Relaxed crystal structures

BaLa2Sc2O7 (P42/mnm), relaxed in r2SCAN:
{"group": "P4_2/mnm", "cell": {"a": 5.824, "c": 20.665}, "sites": [["Ba", "4f", 0.2417, 0.2417, 0], ["La", "8j", 0.23, 0.23, 0.1836], ["Sc", "8j", 0.2443, 0.2443, 0.4007], ["O", "4e", 0, 0, 0.0941], ["O", "4e", 0, 0, 0.3759], ["O", "4g", 0.2814, 0.7186, 0], ["O", "8h", 0, 0.5, 0.11], ["O", "8j", 0.305, 0.305, 0.2921]]}
